Relaxed structures: Cmcm LaRh(010) on Pm-3m BaSnO3(100)

1 cell of LaRh(010) on 1 of BaSnO3(100), with [001] along [010]; the film is strained by +4.0% and +0.6% in the plane and −3.6% along its normal. The learned potential PET-MAD placed the film on the substrate, for up to three pairs of terminations. DFT then relaxed up to 6 Å on each side of the interface, with the rest of the substrate held and the rest of the film rigid, and the same atoms of each slab alone.

The interface (5 Ba, 4 La, 15 O, 4 Rh and 5 Sn atoms), relaxed in r2SCAN+rVV10:
33
Lattice="4.1233 0 0 0 4.1233 0 0 0 43.2" pbc="T T F"
O 2.059 2.06 7.157
Ba 0.001 4.122 7.281
O 0 2.06 9.217
Sn 2.061 2.059 9.196
O 2.062 4.122 9.218
O 2.061 2.062 11.267
Ba 4.121 4.12 11.296
O 2.062 0 13.33
O 0 2.062 13.33
Sn 2.062 2.062 13.33
Ba 0 0 15.392
O 2.062 2.062 15.392
O 2.062 0 17.453
O 0 2.062 17.453
Sn 2.062 2.062 17.453
Ba 0 0 19.515
O 2.062 2.062 19.515
O 2.062 0.001 21.571
O 0 2.062 21.566
Sn 2.062 2.062 21.58
Ba 0 0.001 23.573
O 2.062 2.063 23.642
O 0 2.064 25.607
O 2.062 0.002 25.665
Sn 2.062 2.064 25.765
La 0 0.004 27.425
Rh 2.06 2.073 28.47
Rh 4.122 2.097 30.243
La 2.062 0.027 30.749
La 0.001 2.089 33.214
Rh 2.062 0.034 33.732
Rh 4.118 4.119 35.666
La 2.065 2.068 36.246

The strained slab of Cmcm LaRh(010) alone (4 La and 4 Rh atoms), relaxed in r2SCAN+rVV10:
8
Lattice="4.1233 0 0 0 4.1233 0 0 0 21.6" pbc="T T F"
La 0.015 0.043 6.447
Rh 2.055 1.881 7.059
Rh 4.12 2.117 8.961
La 2.066 0.018 9.546
La 0.004 2.11 11.97
Rh 2.065 0.054 12.489
Rh 4.121 0.016 14.422
La 2.068 2.088 15.002
